Relaxed structures from a DFT study of Zr in place of Hf at the head-to-tail 90° domain wall on (011) in polar orthorhombic (Pca21) Hf0.5Zr0.5O2

They can include metastable forms and reference structures, such as a clean host or a free molecule. Learned potentials proposed many of the starting structures, and made any amorphous part.

The defect with the wall at one place (Hf43O176Zr45), relaxed in r2SCAN+rVV10:
264
Lattice="7.1427 5.2514 0 0 10.5027 0 3.5713 -0.0123 39.4817" pbc="T T T"
O 1.471 3.403 0.302
O 1.472 8.654 0.301
O 4.933 3.737 0.777
O 1.54 6.098 0.792
O 4.933 8.988 0.777
O 1.54 11.35 0.792
Zr 3.214 2.503 0.929
Zr 3.214 7.755 0.929
Zr 6.752 7.959 0.862
Zr 6.752 13.21 0.862
O 5.078 6.365 0.989
O 5.078 11.616 0.989
O 6.834 9.708 2.179
O 6.834 14.959 2.179
O 2.995 4.115 2.494
O 2.995 9.366 2.494
Hf 4.886 5.069 2.625
O 7.183 7.104 2.636
Hf 4.886 10.321 2.625
O 7.183 12.356 2.636
O 3.203 6.707 2.739
O 3.204 11.959 2.739
Hf 1.359 5.423 2.767
Hf 1.359 10.674 2.767
O 4.987 8.592 3.879
O 4.987 13.844 3.879
Zr 3.035 2.781 4.425
O 1.19 3.824 4.356
O 5.417 5.961 4.366
Zr 3.036 8.033 4.425
O 1.19 9.075 4.356
O 5.417 11.213 4.366
O 1.446 1.196 4.622
O 1.446 6.447 4.622
Zr 6.691 7.722 4.57
Zr 6.691 12.973 4.57
O 3.205 4.535 5.685
O 3.206 9.786 5.685
O 3.694 7.169 6.147
O 6.505 9.309 6.143
O 3.694 12.42 6.147
O 6.505 14.561 6.143
Hf 1.226 5.084 6.214
Hf 1.226 10.336 6.214
Hf 4.902 5.415 6.346
Hf 4.902 10.667 6.346
O 6.769 6.655 6.409
O 6.769 11.906 6.409
O 1.398 3.339 7.438
O 1.398 8.59 7.437
O 4.719 3.844 7.935
O 1.872 5.951 7.928
O 4.719 9.095 7.935
O 1.872 11.202 7.928
Zr 6.563 8.035 8.017
Zr 6.563 13.286 8.018
Zr 3.098 2.472 8.13
Zr 3.098 7.724 8.13
O 4.975 6.457 8.208
O 4.975 11.708 8.209
O 6.749 4.521 9.307
O 6.749 9.772 9.307
O 2.922 4.056 9.714
O 7.252 7.154 9.719
O 2.922 9.307 9.714
O 7.252 12.406 9.719
Hf 4.759 5.098 9.798
Hf 4.758 10.35 9.798
Hf 1.324 5.402 9.926
Hf 1.324 10.654 9.926
O 3.155 6.666 9.981
O 3.155 11.918 9.981
O 4.928 3.371 11.056
O 4.928 8.623 11.057
O 1.21 3.814 11.518
O 5.333 6.006 11.503
O 1.209 9.065 11.518
O 5.333 11.258 11.503
Zr 2.995 2.74 11.618
Zr 2.994 7.992 11.618
Zr 6.662 7.76 11.689
Zr 6.662 13.012 11.689
O 1.382 1.164 11.789
O 1.382 6.415 11.788
O 3.18 4.421 13.102
O 3.179 9.673 13.101
O 6.53 4.117 13.183
O 6.53 9.368 13.182
O 3.564 1.817 13.341
O 3.564 7.068 13.34
Hf 8.312 10.351 13.409
Hf 8.312 15.602 13.409
Hf 4.914 5.392 13.512
O 6.645 6.727 13.496
Hf 4.914 10.643 13.512
O 6.646 11.978 13.496
O 1.377 3.393 14.682
O 1.376 8.645 14.682
Zr 3.241 2.706 15.241
O 5.06 3.733 15.156
O 8.437 6.087 15.175
Zr 3.241 7.957 15.241
O 5.06 8.984 15.155
O 8.438 11.339 15.175
Zr 6.778 7.745 15.312
Zr 6.778 12.997 15.312
O 4.913 6.361 15.37
O 4.913 11.612 15.37
O 3.154 4.455 16.555
O 3.154 9.707 16.555
O 6.993 4.105 16.877
O 6.993 9.357 16.877
O 2.796 1.852 17.014
Hf 5.102 5.063 17.005
O 2.796 7.103 17.014
Hf 5.102 10.314 17.005
Hf 8.628 5.417 17.148
O 6.78 6.698 17.122
Hf 8.628 10.668 17.148
O 6.78 11.949 17.122
O 4.995 3.332 18.253
O 4.995 8.583 18.253
O 4.557 5.952 18.744
O 8.795 9.072 18.736
O 4.557 11.203 18.743
O 8.795 14.324 18.736
Zr 6.947 8.029 18.805
Zr 6.947 13.28 18.804
Zr 3.29 2.462 18.949
Zr 3.29 7.714 18.949
O 8.535 6.443 19.003
O 8.535 11.694 19.003
O 6.771 4.536 20.054
O 6.771 9.787 20.054
O 3.477 4.047 20.521
O 6.274 7.168 20.525
O 3.477 9.299 20.521
O 6.273 12.419 20.524
Hf 8.753 5.075 20.593
Hf 8.754 10.326 20.592
Hf 5.075 5.412 20.724
Hf 5.075 10.663 20.724
O 3.206 1.394 20.789
O 3.205 6.645 20.79
O 8.57 8.572 21.798
O 8.57 13.825 21.797
O 5.268 3.846 22.316
O 8.085 5.938 22.307
O 5.268 9.098 22.316
O 8.084 11.189 22.305
Zr 3.412 2.784 22.393
Zr 3.412 8.037 22.393
Zr 6.873 7.709 22.508
Zr 6.874 12.959 22.506
O 4.996 6.457 22.587
O 4.995 11.707 22.587
O 3.213 4.551 23.614
O 3.213 9.804 23.614
O 2.695 1.923 24.098
O 7.071 4.035 24.099
O 2.689 7.177 24.094
O 7.07 9.288 24.097
Hf 5.21 5.079 24.166
Hf 5.209 10.332 24.168
Hf 8.654 5.413 24.299
Hf 8.654 10.665 24.296
O 6.793 6.643 24.37
O 6.791 11.895 24.369
O 5.009 3.326 25.371
O 5.008 8.574 25.361
O 4.514 5.945 25.867
O 8.856 9.104 25.889
O 4.523 11.192 25.879
O 8.858 14.355 25.888
Zr 7 8.039 25.964
Zr 7.003 13.285 25.963
Zr 3.313 2.457 26.082
Zr 3.313 7.709 26.08
O 8.581 6.459 26.166
O 8.578 11.709 26.162
O 6.808 4.554 27.182
O 6.795 9.808 27.182
O 3.501 4.03 27.675
Hf 8.8 5.082 27.745
O 6.28 7.186 27.671
O 3.514 9.287 27.673
Hf 8.79 10.334 27.743
O 6.276 12.431 27.671
O 3.234 1.391 27.946
Zr 5.1 5.407 27.87
O 3.224 6.647 27.944
Hf 5.096 10.667 27.872
O 8.588 8.575 28.942
O 8.59 13.826 28.938
Zr 3.437 2.782 29.543
O 5.292 3.843 29.475
O 8.104 5.94 29.453
Zr 3.439 8.035 29.54
O 5.295 9.104 29.464
O 8.102 11.19 29.455
O 5.018 6.464 29.746
Zr 6.895 7.712 29.659
O 5.02 11.708 29.739
Zr 6.897 12.96 29.658
O 3.235 4.55 30.766
O 3.235 9.801 30.764
O 7.09 4.038 31.25
O 9.861 7.173 31.246
O 9.859 12.426 31.245
Hf 5.231 5.083 31.32
O 7.089 9.29 31.25
Hf 5.232 10.336 31.318
Hf 8.676 5.413 31.447
Hf 8.677 10.665 31.447
O 6.818 6.644 31.52
O 6.816 11.896 31.52
O 5.035 3.33 32.526
O 5.035 8.58 32.523
O 4.553 5.944 33.028
O 8.866 9.098 33.037
O 4.554 11.195 33.028
O 8.866 14.35 33.037
Zr 7.02 8.03 33.117
Zr 7.021 13.281 33.117
Zr 3.336 2.466 33.232
Zr 3.337 7.718 33.23
O 8.604 6.455 33.315
O 8.604 11.706 33.314
O 6.824 4.521 34.398
O 6.824 9.771 34.398
O 3.512 4.048 34.817
O 6.315 7.154 34.818
O 3.512 9.299 34.816
O 6.316 12.405 34.819
Hf 8.818 5.093 34.899
Hf 8.817 10.344 34.899
Hf 5.108 5.399 35.027
Hf 5.108 10.65 35.027
O 3.275 1.407 35.085
O 3.275 6.659 35.084
O 8.641 8.615 36.152
O 8.641 13.866 36.152
O 5.222 3.812 36.619
O 8.228 5.997 36.603
O 5.221 9.063 36.619
O 8.229 11.249 36.603
Zr 3.435 2.737 36.719
Zr 3.435 7.988 36.718
Zr 6.909 7.754 36.79
Zr 6.909 13.005 36.79
O 5.044 6.413 36.891
O 5.044 11.664 36.891
O 10.387 9.672 38.195
O 10.387 14.924 38.194
O 7.038 4.106 38.288
O 7.038 9.358 38.288
O 9.994 7.067 38.439
O 9.994 12.318 38.439
Hf 5.255 5.095 38.51
Hf 5.255 10.346 38.51
Hf 8.652 5.386 38.613
O 6.917 6.717 38.599
Hf 8.652 10.637 38.612
O 6.917 11.968 38.599

The defect with the wall at one place (Hf43O176Zr45), relaxed in r2SCAN+rVV10:
264
Lattice="7.1427 5.2514 0 0 10.5027 0 3.5713 -0.0123 39.4817" pbc="T T T"
O 1.447 3.4 0.307
O 1.447 8.651 0.307
O 4.906 3.739 0.779
O 1.532 6.093 0.8
O 4.906 8.99 0.779
O 1.531 11.345 0.8
Zr 3.188 2.499 0.937
Zr 3.188 7.751 0.937
Zr 6.725 7.962 0.866
Zr 6.725 13.214 0.866
O 5.053 6.366 0.995
O 5.053 11.617 0.995
O 6.814 9.712 2.179
O 6.813 14.963 2.179
O 2.974 4.111 2.501
O 2.974 9.362 2.501
Hf 4.864 5.068 2.63
O 7.172 7.109 2.638
Hf 4.865 10.319 2.629
O 7.172 12.361 2.638
O 3.188 6.703 2.748
O 3.187 11.955 2.748
Hf 1.339 5.422 2.773
Hf 1.34 10.674 2.773
O 4.972 8.588 3.878
O 4.972 13.84 3.878
Zr 3.02 2.783 4.429
O 1.172 3.827 4.361
O 5.411 5.958 4.368
Zr 3.02 8.035 4.429
O 1.172 9.078 4.361
O 5.411 11.209 4.368
O 1.433 1.198 4.628
O 1.433 6.449 4.628
Zr 6.677 7.72 4.574
Zr 6.677 12.971 4.574
O 3.196 4.542 5.678
O 3.196 9.793 5.678
O 3.694 7.174 6.149
O 6.49 9.305 6.146
O 3.694 12.425 6.149
O 6.49 14.556 6.146
Hf 1.214 5.081 6.218
Hf 1.214 10.332 6.217
Hf 4.893 5.418 6.348
Hf 4.893 10.669 6.349
O 6.762 6.651 6.415
O 6.762 11.903 6.414
O 1.398 3.328 7.422
O 1.398 8.578 7.422
O 4.699 3.852 7.941
O 1.883 5.944 7.931
O 4.699 9.104 7.941
O 1.884 11.195 7.93
Zr 6.556 8.043 8.018
Zr 6.555 13.293 8.018
Zr 3.094 2.462 8.132
Zr 3.095 7.715 8.133
O 4.972 6.463 8.212
O 4.972 11.714 8.212
O 6.754 4.557 9.238
O 6.754 9.81 9.239
O 2.897 4.041 9.724
O 7.278 7.183 9.719
O 2.897 9.295 9.722
O 7.272 12.432 9.723
Hf 4.757 5.085 9.79
Hf 4.758 10.338 9.793
Hf 1.314 5.419 9.923
Hf 1.313 10.671 9.921
O 3.175 6.649 9.995
O 3.176 11.9 9.994
O 4.959 3.331 10.995
O 4.959 8.58 10.986
O 1.109 3.858 11.514
O 5.455 5.951 11.492
O 1.112 9.111 11.513
O 5.445 11.198 11.505
Zr 2.964 2.789 11.589
Zr 2.968 8.044 11.589
Zr 6.654 7.714 11.705
Zr 6.655 12.966 11.706
O 1.389 1.212 11.787
O 1.387 6.464 11.791
O 3.16 4.56 12.806
O 3.172 9.814 12.807
O 3.69 1.934 13.296
O 6.467 4.035 13.3
O 3.687 7.192 13.296
O 6.454 9.294 13.298
Hf 8.309 10.339 13.37
Hf 8.32 15.591 13.368
Zr 4.868 5.413 13.496
Hf 4.872 10.673 13.496
O 6.744 6.654 13.57
O 6.734 11.899 13.571
O 1.378 3.33 14.562
O 1.38 8.581 14.566
O 1.865 0.693 15.08
O 4.675 3.849 15.1
O 1.864 5.946 15.079
O 4.672 9.11 15.089
Zr 6.528 8.042 15.165
Zr 6.531 13.291 15.168
Zr 3.07 2.462 15.283
Zr 3.072 7.718 15.284
O 4.95 6.47 15.371
O 4.947 11.714 15.364
O 6.732 4.556 16.39
O 6.732 9.807 16.389
O 2.877 4.044 16.875
Hf 4.736 5.088 16.945
O 7.252 7.181 16.87
O 2.878 9.296 16.875
Hf 4.736 10.342 16.942
O 7.249 12.431 16.871
O 3.151 1.399 17.145
Hf 8.433 5.419 17.072
O 3.15 6.65 17.145
Hf 8.434 10.67 17.071
O 4.933 8.585 18.147
O 4.933 3.335 18.151
Zr 2.947 2.785 18.742
O 5.414 5.95 18.653
Zr 2.947 8.036 18.742
O 8.244 9.104 18.662
O 5.414 11.201 18.653
O 8.244 14.355 18.662
O 8.507 6.461 18.939
Zr 6.631 7.723 18.855
O 8.506 11.713 18.939
Zr 6.631 12.974 18.858
O 3.143 4.527 20.021
O 3.143 9.778 20.021
O 3.653 1.909 20.443
O 6.455 4.053 20.442
O 3.653 7.161 20.443
O 6.455 9.304 20.441
Hf 8.293 5.099 20.523
Hf 8.293 10.35 20.523
Hf 4.86 5.405 20.652
O 6.693 6.664 20.709
Hf 4.859 10.657 20.652
O 6.693 11.915 20.71
O 8.469 8.62 21.775
O 8.469 13.871 21.775
O 4.744 3.819 22.244
O 8.884 6.002 22.227
O 4.744 9.07 22.244
O 8.884 11.253 22.227
Zr 6.532 7.995 22.343
Zr 6.532 13.247 22.343
Zr 3.059 2.508 22.415
Zr 3.059 7.759 22.415
O 4.923 6.42 22.515
O 4.923 11.672 22.515
O 6.722 4.429 23.816
O 6.722 9.68 23.816
O 2.929 4.111 23.915
O 2.929 9.362 23.914
Hf 4.712 5.101 24.135
O 7.119 7.075 24.061
Hf 4.712 10.353 24.134
O 7.119 12.326 24.062
O 3.051 1.47 24.224
Hf 8.458 5.39 24.236
O 3.051 6.721 24.224
Hf 8.458 10.642 24.236
O 4.924 3.399 25.409
O 4.924 8.65 25.408
O 4.861 6.096 25.897
O 8.602 8.979 25.883
O 4.862 11.347 25.896
O 8.602 14.231 25.882
Zr 3.18 2.499 26.033
Zr 3.18 7.75 26.033
Zr 6.784 7.949 25.968
Zr 6.784 13.2 25.969
O 8.46 6.356 26.094
O 8.46 11.607 26.094
O 6.702 4.447 27.285
O 6.702 9.698 27.286
O 3.398 4.111 27.599
O 3.398 9.362 27.599
Hf 8.65 5.062 27.73
O 6.357 7.095 27.743
Hf 8.65 10.314 27.73
O 6.357 12.346 27.744
O 3.193 1.451 27.842
O 3.192 6.702 27.842
Hf 5.036 5.416 27.872
Hf 5.036 10.668 27.872
O 8.551 8.586 28.985
O 8.551 13.837 28.985
Zr 3.359 2.774 29.53
O 5.205 3.816 29.461
O 8.122 5.955 29.471
Zr 3.359 8.025 29.53
O 5.204 9.068 29.461
O 8.122 11.206 29.471
O 4.948 6.44 29.727
Zr 6.846 7.715 29.676
O 4.948 11.691 29.727
Zr 6.846 12.966 29.676
O 3.189 4.527 30.791
O 3.189 9.779 30.791
O 7.032 4.052 31.248
O 7.032 9.303 31.248
Hf 5.168 5.077 31.319
O 9.844 7.162 31.252
Hf 5.168 10.329 31.319
O 9.844 12.413 31.252
Hf 8.636 5.408 31.452
O 6.769 6.648 31.514
Hf 8.636 10.66 31.452
O 6.769 11.899 31.514
O 4.997 3.332 32.543
O 4.997 8.583 32.543
O 4.523 5.944 33.033
O 8.818 9.089 33.04
O 4.522 11.196 33.033
O 8.818 14.34 33.04
Zr 6.974 8.028 33.123
Zr 6.974 13.279 33.123
Zr 3.296 2.466 33.235
Zr 3.296 7.717 33.235
O 8.563 6.45 33.314
O 8.563 11.701 33.314
O 6.788 4.514 34.412
O 6.788 9.766 34.413
O 3.472 4.049 34.819
O 6.286 7.148 34.825
O 3.473 9.3 34.819
O 6.286 12.399 34.825
Hf 8.779 5.092 34.903
Hf 8.779 10.343 34.903
Hf 5.071 5.396 35.032
Hf 5.071 10.647 35.032
O 3.24 1.408 35.086
O 3.24 6.66 35.086
O 8.609 8.616 36.161
O 8.609 13.867 36.161
O 5.185 3.807 36.623
O 8.204 6 36.608
O 5.185 9.059 36.623
O 8.204 11.251 36.608
Zr 3.4 2.734 36.724
Zr 3.4 7.985 36.724
Zr 6.876 7.755 36.794
Zr 6.876 13.006 36.794
O 5.013 6.409 36.894
O 5.013 11.66 36.894
O 10.357 9.667 38.206
O 10.357 14.918 38.207
O 7.007 4.111 38.287
O 7.007 9.363 38.287
O 9.972 7.062 38.447
O 9.972 12.313 38.447
Hf 5.225 5.093 38.516
Hf 5.225 10.344 38.516
Hf 8.623 5.385 38.618
O 6.892 6.721 38.602
Hf 8.623 10.637 38.618
O 6.892 11.973 38.602

The defect with the wall at one place (Hf43O176Zr45), relaxed in r2SCAN+rVV10:
264
Lattice="7.1427 5.2514 0 0 10.5027 0 3.5713 -0.0123 39.4817" pbc="T T T"
O 1.471 3.406 0.301
O 1.472 8.657 0.301
O 4.936 3.735 0.775
O 1.533 6.103 0.789
O 4.937 8.987 0.775
O 1.533 11.354 0.789
Zr 3.216 2.507 0.926
Zr 3.216 7.758 0.926
Zr 6.755 7.956 0.861
Zr 6.755 13.207 0.861
O 5.078 6.364 0.987
O 5.078 11.615 0.987
O 6.836 9.706 2.178
O 6.836 14.957 2.178
O 2.997 4.118 2.491
O 2.997 9.369 2.491
Hf 4.889 5.07 2.623
O 7.181 7.102 2.636
Hf 4.889 10.321 2.623
O 7.18 12.353 2.636
O 3.203 6.71 2.735
O 3.203 11.961 2.735
Hf 1.359 5.424 2.764
Hf 1.36 10.675 2.764
O 4.987 8.593 3.877
O 4.987 13.844 3.877
Zr 3.037 2.781 4.423
O 1.191 3.824 4.354
O 5.416 5.962 4.364
Zr 3.037 8.033 4.423
O 1.191 9.075 4.354
O 5.416 11.213 4.364
O 1.447 1.196 4.62
O 1.447 6.447 4.62
Zr 6.692 7.722 4.569
Zr 6.692 12.974 4.569
O 3.206 4.535 5.684
O 3.206 9.786 5.683
O 3.695 7.17 6.145
O 6.506 9.311 6.141
O 3.694 12.421 6.145
O 6.506 14.562 6.141
Hf 1.227 5.085 6.212
Hf 1.227 10.336 6.212
Hf 4.902 5.416 6.345
Hf 4.902 10.667 6.344
O 6.769 6.656 6.407
O 6.769 11.907 6.407
O 1.398 3.34 7.436
O 1.399 8.591 7.436
O 4.72 3.845 7.933
O 1.873 5.952 7.926
O 4.72 9.096 7.933
O 1.873 11.203 7.926
Zr 6.564 8.035 8.015
Zr 6.564 13.287 8.016
Zr 3.099 2.473 8.127
Zr 3.099 7.725 8.127
O 4.975 6.458 8.206
O 4.975 11.709 8.206
O 6.75 4.521 9.306
O 6.75 9.773 9.306
O 2.923 4.056 9.712
O 7.252 7.155 9.717
O 2.923 9.308 9.711
O 7.253 12.406 9.717
Hf 4.759 5.099 9.796
Hf 4.759 10.351 9.795
Hf 1.325 5.403 9.925
Hf 1.325 10.655 9.924
O 3.155 6.667 9.978
O 3.155 11.918 9.978
O 4.929 3.372 11.053
O 4.928 8.623 11.053
O 1.211 3.814 11.516
O 5.332 6.008 11.501
O 1.212 9.065 11.516
O 5.332 11.26 11.501
Zr 2.996 2.741 11.616
Zr 2.996 7.992 11.616
Zr 6.663 7.762 11.686
Zr 6.663 13.013 11.687
O 1.382 1.164 11.787
O 1.382 6.415 11.787
O 3.181 4.423 13.1
O 3.181 9.674 13.1
O 6.53 4.119 13.177
O 6.53 9.371 13.178
O 3.565 1.818 13.34
O 3.565 7.069 13.339
Hf 8.313 10.351 13.408
Hf 8.313 15.602 13.407
Hf 4.915 5.393 13.51
O 6.645 6.729 13.493
Hf 4.915 10.645 13.51
O 6.646 11.98 13.495
O 1.377 3.393 14.679
O 1.377 8.644 14.68
Zr 3.242 2.708 15.241
O 5.062 3.734 15.154
O 8.43 6.085 15.174
Zr 3.242 7.957 15.239
O 5.062 8.984 15.155
O 8.435 11.338 15.175
Zr 6.78 7.742 15.312
Zr 6.779 12.995 15.313
O 4.913 6.361 15.369
O 4.913 11.613 15.37
O 3.154 4.457 16.552
O 3.154 9.706 16.553
O 6.993 4.104 16.876
O 6.995 9.352 16.877
O 2.787 1.857 17.01
Hf 5.104 5.063 17.005
O 2.796 7.104 17.014
Hf 5.104 10.311 17.001
Hf 8.628 5.416 17.147
O 6.776 6.696 17.124
Hf 8.628 10.668 17.149
O 6.78 11.946 17.123
O 4.996 3.333 18.252
O 4.996 8.588 18.264
O 4.555 5.952 18.745
O 8.798 9.073 18.736
O 4.548 11.21 18.732
O 8.794 14.325 18.736
Zr 6.951 8.027 18.804
Zr 6.947 13.282 18.804
Zr 3.29 2.462 18.949
Zr 3.289 7.712 18.95
O 8.534 6.443 19.002
O 8.536 11.694 19.005
O 6.771 4.539 20.052
O 6.783 9.787 20.05
O 3.479 4.046 20.523
O 6.275 7.17 20.527
O 3.464 9.292 20.526
O 6.278 12.428 20.526
Hf 8.749 5.076 20.594
Hf 8.761 10.327 20.596
Hf 5.075 5.412 20.727
Zr 5.079 10.655 20.724
O 3.195 1.398 20.791
O 3.205 6.644 20.793
O 8.568 8.575 21.8
O 8.566 13.826 21.806
O 5.267 3.846 22.318
O 8.082 5.937 22.31
O 5.265 9.088 22.328
O 8.082 11.189 22.308
Zr 3.411 2.783 22.396
Zr 3.408 8.034 22.398
Zr 6.874 7.705 22.512
Zr 6.872 12.961 22.512
O 4.995 6.453 22.59
O 4.991 11.711 22.597
O 3.21 4.55 23.616
O 3.211 9.802 23.619
O 2.689 1.923 24.1
O 7.067 4.035 24.103
O 2.692 7.173 24.101
O 7.069 9.286 24.103
Hf 5.207 5.079 24.171
Hf 5.207 10.329 24.173
Hf 8.651 5.412 24.302
Hf 8.651 10.663 24.301
O 6.79 6.641 24.374
O 6.791 11.892 24.374
O 5.005 3.318 25.363
O 5.005 8.571 25.367
O 4.519 5.937 25.882
O 8.854 9.102 25.893
O 4.519 11.189 25.882
O 8.853 14.353 25.893
Zr 6.997 8.035 25.969
Zr 6.997 13.286 25.969
Zr 3.311 2.456 26.084
Zr 3.311 7.707 26.085
O 8.577 6.457 26.168
O 8.577 11.708 26.168
O 6.793 4.551 27.188
O 6.793 9.803 27.188
O 3.51 4.035 27.675
Hf 8.791 5.08 27.746
O 6.273 7.175 27.672
O 3.509 9.286 27.675
Hf 8.792 10.331 27.745
O 6.272 12.427 27.672
O 3.23 1.391 27.947
Hf 5.092 5.413 27.873
O 3.231 6.642 27.948
Hf 5.092 10.665 27.873
O 8.588 8.572 28.938
O 8.588 13.823 28.938
Zr 3.438 2.784 29.541
O 5.293 3.851 29.466
O 8.102 5.939 29.455
Zr 3.438 8.035 29.541
O 5.293 9.102 29.466
O 8.102 11.19 29.455
O 5.018 6.458 29.74
Zr 6.894 7.71 29.657
O 5.018 11.71 29.74
Zr 6.894 12.961 29.657
O 3.234 4.549 30.765
O 3.234 9.801 30.765
O 7.089 4.039 31.249
O 9.861 7.174 31.245
O 7.089 9.29 31.249
O 9.861 12.425 31.245
Hf 5.231 5.084 31.318
Hf 5.231 10.336 31.318
Hf 8.675 5.413 31.447
Hf 8.675 10.665 31.447
O 6.816 6.645 31.519
O 6.816 11.896 31.519
O 5.034 3.329 32.523
O 5.034 8.581 32.523
O 4.553 5.944 33.028
O 8.865 9.098 33.036
O 4.553 11.195 33.027
O 8.865 14.35 33.036
Zr 7.019 8.031 33.116
Zr 7.019 13.282 33.116
Zr 3.335 2.466 33.23
Zr 3.336 7.718 33.23
O 8.602 6.456 33.313
O 8.602 11.707 33.313
O 6.823 4.522 34.395
O 6.823 9.774 34.395
O 3.511 4.048 34.816
O 6.314 7.156 34.818
O 3.512 9.299 34.816
O 6.314 12.407 34.818
Hf 8.816 5.094 34.897
Hf 8.816 10.345 34.897
Hf 5.107 5.4 35.026
Hf 5.107 10.652 35.026
O 3.273 1.407 35.084
O 3.273 6.659 35.084
O 8.64 8.615 36.15
O 8.64 13.866 36.15
O 5.222 3.814 36.618
O 8.225 5.997 36.601
O 5.223 9.066 36.618
O 8.225 11.248 36.601
Zr 3.435 2.739 36.717
Zr 3.435 7.99 36.717
Zr 6.908 7.754 36.789
Zr 6.908 13.006 36.789
O 5.043 6.415 36.89
O 5.043 11.667 36.89
O 10.388 9.675 38.19
O 10.388 14.926 38.19
O 7.037 4.106 38.289
O 7.037 9.357 38.29
O 9.99 7.07 38.436
O 9.99 12.321 38.436
Hf 5.255 5.097 38.509
Hf 5.255 10.348 38.509
Hf 8.652 5.385 38.611
O 6.916 6.716 38.598
Hf 8.651 10.637 38.61
O 6.916 11.967 38.598
